Relaxed structures from a DFT study of SiHMe3 adsorbed on Si(100)-(2×1), with one F on each dimer atom

They can include metastable forms and reference structures, such as a clean host or a free molecule. Learned potentials proposed many of the starting structures, and made any amorphous part.

A slab (C3F8H26Si57), relaxed in r2SCAN+rVV10 with the first 32 atoms held:
94
Lattice="10.8715 0 0 0 10.8715 0 0 0 31" pbc="T T F"
H 0.805 0.805 5.004
H 6.24 0.804 5
H 1.912 1.912 5.004
H 7.35 1.914 5
H 3.523 3.523 5.004
H 8.957 3.522 5
H 4.63 4.63 5.004
H 10.068 4.632 5
H 0.804 6.24 5
H 6.241 6.241 5.004
H 7.348 7.348 5.004
H 1.914 7.35 5
H 3.522 8.957 5
H 8.959 8.959 5.004
H 4.632 10.068 5
H 10.066 10.066 5.004
Si 0 0 5.927
Si 5.436 0 5.927
Si 2.718 2.718 5.927
Si 8.154 2.718 5.927
Si 0 5.436 5.927
Si 5.436 5.436 5.927
Si 2.718 8.154 5.927
Si 8.154 8.154 5.927
Si 4.077 1.359 7.286
Si 9.513 1.359 7.286
Si 1.359 4.077 7.286
Si 6.795 4.077 7.286
Si 4.077 6.795 7.286
Si 9.513 6.795 7.286
Si 1.359 9.513 7.286
Si 6.795 9.513 7.286
Si 8.134 0.022 8.642
Si 5.456 2.703 8.644
Si 10.85 2.738 8.642
Si 8.17 5.416 8.644
Si 2.7 5.456 8.643
Si 0.025 8.133 8.642
Si 5.416 8.172 8.643
Si 2.739 10.847 8.642
Si 1.357 1.354 9.923
Si 4.08 4.083 9.935
Si 6.79 6.792 9.935
Si 9.519 9.515 9.923
Si 6.796 1.364 10.068
Si 9.509 4.077 10.068
Si 1.365 6.796 10.071
Si 4.077 9.507 10.071
Si 2.72 2.709 11.242
Si 8.164 8.152 11.242
Si 0 0.001 11.258
Si 5.428 5.445 11.28
Si 5.437 0.001 11.452
Si 8.149 2.724 11.468
Si 0 5.435 11.452
Si 2.726 8.147 11.475
Si 9.567 1.306 12.73
Si 4.022 1.415 12.718
Si 1.418 4.012 12.701
Si 6.734 4.139 12.744
Si 9.458 6.851 12.718
Si 6.861 9.455 12.7
Si 1.304 9.568 12.727
Si 4.132 6.741 12.777
Si 2.218 0.504 13.924
Si 0.508 2.218 13.921
Si 4.929 3.211 13.941
Si 3.2 4.912 13.942
Si 7.661 5.944 13.941
Si 5.961 7.673 13.942
Si 10.369 8.655 13.924
Si 8.655 10.365 13.921
F 2.61 0.119 15.431
F 0.13 2.617 15.428
F 5.335 2.742 15.418
F 2.663 5.247 15.417
F 8.13 5.54 15.419
F 5.627 8.21 15.417
F 10.754 8.263 15.431
F 8.255 10.743 15.428
H 5.28 5.595 15.948
Si 5.117 5.755 17.447
H 2.849 6.784 17.398
H 4.104 8.03 17.406
H 3.655 3.761 17.684
H 7.117 7.206 17.695
C 3.824 7.054 17.803
H 5.343 3.336 17.978
H 7.533 5.515 17.982
C 4.586 4.105 18.138
C 6.768 6.274 18.144
H 3.715 7.157 18.886
H 4.417 4.194 19.215
H 6.678 6.439 19.222

A slab (C3F8H26Si57), relaxed in r2SCAN+rVV10 with the first 32 atoms held:
94
Lattice="10.8715 0 0 0 10.8715 0 0 0 31" pbc="T T F"
H 0.805 0.805 5.004
H 6.24 0.804 5
H 1.912 1.912 5.004
H 7.35 1.914 5
H 3.523 3.523 5.004
H 8.957 3.522 5
H 4.63 4.63 5.004
H 10.068 4.632 5
H 0.804 6.24 5
H 6.241 6.241 5.004
H 7.348 7.348 5.004
H 1.914 7.35 5
H 3.522 8.957 5
H 8.959 8.959 5.004
H 4.632 10.068 5
H 10.066 10.066 5.004
Si 0 0 5.927
Si 5.436 0 5.927
Si 2.718 2.718 5.927
Si 8.154 2.718 5.927
Si 0 5.436 5.927
Si 5.436 5.436 5.927
Si 2.718 8.154 5.927
Si 8.154 8.154 5.927
Si 4.077 1.359 7.286
Si 9.513 1.359 7.286
Si 1.359 4.077 7.286
Si 6.795 4.077 7.286
Si 4.077 6.795 7.286
Si 9.513 6.795 7.286
Si 1.359 9.513 7.286
Si 6.795 9.513 7.286
Si 8.132 0.02 8.643
Si 5.451 2.698 8.643
Si 10.854 2.738 8.644
Si 8.179 5.416 8.641
Si 2.698 5.454 8.643
Si 0.021 8.129 8.642
Si 5.416 8.176 8.642
Si 2.738 10.857 8.644
Si 1.362 1.365 9.936
Si 4.071 4.074 9.935
Si 6.801 6.797 9.922
Si 9.511 9.508 9.923
Si 6.79 1.359 10.069
Si 9.518 4.078 10.072
Si 1.358 6.79 10.071
Si 4.078 9.519 10.068
Si 5.447 5.434 11.24
Si 0.002 10.863 11.243
Si 2.709 2.728 11.281
Si 8.153 8.155 11.258
Si 5.43 0.008 11.469
Si 8.152 2.718 11.453
Si 0.007 5.43 11.475
Si 2.719 8.156 11.452
Si 9.57 1.295 12.701
Si 4.015 1.424 12.747
Si 6.739 4.134 12.719
Si 4.144 6.739 12.696
Si 9.457 6.851 12.727
Si 6.849 9.46 12.729
Si 1.304 9.569 12.72
Si 1.413 4.025 12.776
Si 2.21 0.497 13.943
Si 0.481 2.196 13.941
Si 4.94 3.23 13.944
Si 3.24 4.961 13.94
Si 7.65 5.938 13.925
Si 5.936 7.647 13.92
Si 10.371 8.658 13.925
Si 8.661 10.372 13.922
F 2.608 0.038 15.426
F 10.818 2.524 15.418
F 5.408 2.824 15.422
F 2.903 5.516 15.408
F 8.034 5.547 15.432
F 5.534 8.025 15.426
F 10.761 8.272 15.432
F 8.282 10.771 15.428
H 2.563 2.921 15.945
H 1.293 5.347 17.327
Si 2.399 3.119 17.44
H 0.09 4.051 17.387
H 4.343 4.651 17.644
H 1.008 1.085 17.74
C 1.059 4.377 17.766
H 2.713 0.719 18.011
H 4.824 2.985 17.977
C 4.03 3.719 18.119
C 1.935 1.467 18.172
H 0.961 4.518 18.846
H 1.782 1.569 19.25
H 3.934 3.911 19.191

A slab (C3F8H26Si57), relaxed in r2SCAN+rVV10 with the first 32 atoms held:
94
Lattice="10.8715 0 0 0 10.8715 0 0 0 31" pbc="T T F"
H 0.805 0.805 5.004
H 6.24 0.804 5
H 1.912 1.912 5.004
H 7.35 1.914 5
H 3.523 3.523 5.004
H 8.957 3.522 5
H 4.63 4.63 5.004
H 10.068 4.632 5
H 0.804 6.24 5
H 6.241 6.241 5.004
H 7.348 7.348 5.004
H 1.914 7.35 5
H 3.522 8.957 5
H 8.959 8.959 5.004
H 4.632 10.068 5
H 10.066 10.066 5.004
Si 0 0 5.927
Si 5.436 0 5.927
Si 2.718 2.718 5.927
Si 8.154 2.718 5.927
Si 0 5.436 5.927
Si 5.436 5.436 5.927
Si 2.718 8.154 5.927
Si 8.154 8.154 5.927
Si 4.077 1.359 7.286
Si 9.513 1.359 7.286
Si 1.359 4.077 7.286
Si 6.795 4.077 7.286
Si 4.077 6.795 7.286
Si 9.513 6.795 7.286
Si 1.359 9.513 7.286
Si 6.795 9.513 7.286
Si 8.134 0.018 8.644
Si 5.451 2.701 8.643
Si 10.852 2.74 8.642
Si 8.179 5.417 8.641
Si 2.696 5.456 8.644
Si 0.019 8.133 8.645
Si 5.419 8.173 8.642
Si 2.738 10.85 8.64
Si 1.36 1.36 9.923
Si 4.071 4.076 9.934
Si 6.804 6.797 9.926
Si 9.509 9.507 9.933
Si 6.792 1.361 10.064
Si 9.523 4.088 10.072
Si 1.356 6.792 10.074
Si 4.073 9.508 10.067
Si 0 0.002 11.246
Si 5.439 5.445 11.243
Si 2.7 2.721 11.261
Si 8.159 8.145 11.271
Si 8.152 2.729 11.444
Si 5.427 0.002 11.452
Si 0.007 5.439 11.486
Si 2.717 8.147 11.464
Si 9.566 1.317 12.702
Si 4.014 1.416 12.72
Si 6.741 4.142 12.711
Si 4.136 6.726 12.724
Si 6.835 9.459 12.719
Si 1.302 9.572 12.72
Si 1.424 4.025 12.756
Si 9.465 6.852 12.763
Si 2.208 0.505 13.924
Si 0.493 2.213 13.926
Si 4.937 3.225 13.91
Si 3.239 4.926 13.946
Si 7.643 5.939 13.934
Si 5.931 7.651 13.926
Si 10.346 8.702 13.919
Si 8.635 10.397 13.899
F 2.588 0.111 15.434
F 0.074 2.543 15.44
F 5.343 2.823 15.412
H 2.954 5.263 15.362
F 7.98 5.533 15.449
F 5.534 8.026 15.437
F 8.262 10.781 15.412
F 10.69 8.456 15.469
F 0.336 5.68 15.567
H 1.729 8.071 16.909
H 2.912 6.764 17.044
Si 0.584 5.878 17.169
H 1.966 3.821 17.34
C 1.946 7.124 17.403
H 9.525 7.393 17.496
H 0.29 3.495 17.781
H 9.07 5.708 17.772
C 1.093 4.229 17.855
C 9.86 6.446 17.921
H 2.059 7.33 18.471
H 1.356 4.337 18.91
H 9.987 6.589 18.997

A slab (C3F8H26Si57), relaxed in r2SCAN+rVV10 with the first 32 atoms held:
94
Lattice="10.8715 0 0 0 10.8715 0 0 0 31" pbc="T T F"
H 0.805 0.805 5.004
H 6.24 0.804 5
H 1.912 1.912 5.004
H 7.35 1.914 5
H 3.523 3.523 5.004
H 8.957 3.522 5
H 4.63 4.63 5.004
H 10.068 4.632 5
H 0.804 6.24 5
H 6.241 6.241 5.004
H 7.348 7.348 5.004
H 1.914 7.35 5
H 3.522 8.957 5
H 8.959 8.959 5.004
H 4.632 10.068 5
H 10.066 10.066 5.004
Si 0 0 5.927
Si 5.436 0 5.927
Si 2.718 2.718 5.927
Si 8.154 2.718 5.927
Si 0 5.436 5.927
Si 5.436 5.436 5.927
Si 2.718 8.154 5.927
Si 8.154 8.154 5.927
Si 4.077 1.359 7.286
Si 9.513 1.359 7.286
Si 1.359 4.077 7.286
Si 6.795 4.077 7.286
Si 4.077 6.795 7.286
Si 9.513 6.795 7.286
Si 1.359 9.513 7.286
Si 6.795 9.513 7.286
Si 8.128 0.021 8.642
Si 5.452 2.7 8.644
Si 10.856 2.737 8.643
Si 8.18 5.415 8.642
Si 2.698 5.451 8.644
Si 0.02 8.131 8.643
Si 5.416 8.18 8.641
Si 2.739 10.852 8.643
Si 1.364 1.36 9.932
Si 4.072 4.071 9.939
Si 6.8 6.8 9.918
Si 9.506 9.51 9.922
Si 6.787 1.36 10.071
Si 9.52 4.077 10.072
Si 1.359 6.788 10.069
Si 4.078 9.518 10.073
Si 10.862 0.001 11.239
Si 5.436 5.452 11.236
Si 2.716 2.709 11.279
Si 8.153 8.153 11.256
Si 5.425 0.013 11.477
Si 8.15 2.721 11.452
Si 0.013 5.426 11.476
Si 2.719 8.149 11.453
Si 9.568 1.306 12.713
Si 6.732 4.147 12.699
Si 4.131 6.73 12.717
Si 9.459 6.848 12.727
Si 6.848 9.461 12.726
Si 1.295 9.569 12.696
Si 4.015 1.42 12.777
Si 1.433 4.015 12.759
Si 2.19 0.478 13.942
Si 0.49 2.208 13.944
Si 4.942 3.258 13.939
Si 7.644 5.94 13.917
Si 5.931 7.652 13.917
Si 10.371 8.662 13.914
Si 8.659 10.373 13.919
Si 3.227 4.954 13.968
F 10.87 2.596 15.422
F 5.482 2.911 15.414
H 2.876 5.366 15.352
F 8.019 5.545 15.428
F 5.539 8.029 15.43
F 10.773 8.283 15.423
F 2.532 10.8 15.414
F 8.278 10.761 15.431
F 2.795 2.583 15.941
H 4.123 0.204 17.38
H 5.293 1.528 17.48
Si 2.972 2.382 17.561
H 1.077 0.815 17.71
H 4.313 4.445 17.759
C 4.336 1.164 17.854
H 0.539 2.47 18.007
H 2.594 4.788 17.999
C 1.345 1.759 18.19
C 3.39 4.07 18.208
H 4.441 0.987 18.927
H 1.401 1.578 19.267
H 3.537 4.044 19.29

A slab (C3F8H26Si57), relaxed in r2SCAN+rVV10 with the first 32 atoms held:
94
Lattice="10.8715 0 0 0 10.8715 0 0 0 31" pbc="T T F"
H 0.805 0.805 5.004
H 6.24 0.804 5
H 1.912 1.912 5.004
H 7.35 1.914 5
H 3.523 3.523 5.004
H 8.957 3.522 5
H 4.63 4.63 5.004
H 10.068 4.632 5
H 0.804 6.24 5
H 6.241 6.241 5.004
H 7.348 7.348 5.004
H 1.914 7.35 5
H 3.522 8.957 5
H 8.959 8.959 5.004
H 4.632 10.068 5
H 10.066 10.066 5.004
Si 0 0 5.927
Si 5.436 0 5.927
Si 2.718 2.718 5.927
Si 8.154 2.718 5.927
Si 0 5.436 5.927
Si 5.436 5.436 5.927
Si 2.718 8.154 5.927
Si 8.154 8.154 5.927
Si 4.077 1.359 7.286
Si 9.513 1.359 7.286
Si 1.359 4.077 7.286
Si 6.795 4.077 7.286
Si 4.077 6.795 7.286
Si 9.513 6.795 7.286
Si 1.359 9.513 7.286
Si 6.795 9.513 7.286
Si 8.133 0.025 8.643
Si 5.454 2.703 8.644
Si 10.848 2.737 8.642
Si 8.174 5.415 8.643
Si 2.701 5.455 8.644
Si 0.024 8.134 8.642
Si 5.417 8.172 8.643
Si 2.739 10.845 8.642
Si 1.356 1.353 9.92
Si 4.081 4.083 9.938
Si 6.794 6.791 9.93
Si 9.517 9.517 9.923
Si 6.794 1.367 10.07
Si 9.508 4.075 10.072
Si 1.364 6.795 10.071
Si 4.077 9.506 10.073
Si 2.708 2.713 11.239
Si 8.158 8.157 11.24
Si 10.87 0.003 11.257
Si 5.437 5.446 11.274
Si 5.434 0.006 11.453
Si 8.141 2.728 11.475
Si 0.004 5.433 11.455
Si 2.727 8.142 11.476
Si 9.563 1.306 12.73
Si 4.014 1.422 12.713
Si 1.425 4.018 12.711
Si 9.455 6.853 12.709
Si 6.853 9.456 12.704
Si 1.305 9.567 12.725
Si 6.728 4.145 12.758
Si 4.135 6.725 12.765
Si 2.214 0.506 13.919
Si 0.505 2.221 13.918
Si 4.909 3.22 13.946
Si 7.665 5.955 13.944
Si 5.948 7.672 13.941
Si 10.366 8.653 13.916
Si 8.652 10.363 13.919
Si 3.197 4.923 13.964
H 2.76 5.266 15.342
F 2.603 0.124 15.43
F 0.135 2.616 15.431
F 5.3 2.722 15.421
F 8.175 5.563 15.415
F 5.574 8.208 15.412
F 10.75 8.257 15.425
F 8.26 10.735 15.431
F 5.426 5.519 15.968
H 3.817 7.69 17.311
Si 5.321 5.75 17.588
H 2.885 6.215 17.61
H 6.952 7.603 17.605
H 7.751 6.057 17.919
C 3.792 6.759 17.881
H 4.314 3.528 17.974
H 6.072 3.453 18.079
C 6.854 6.645 18.118
C 5.199 4.058 18.332
H 3.712 7.021 18.939
H 6.815 6.847 19.192
H 5.135 4.121 19.421
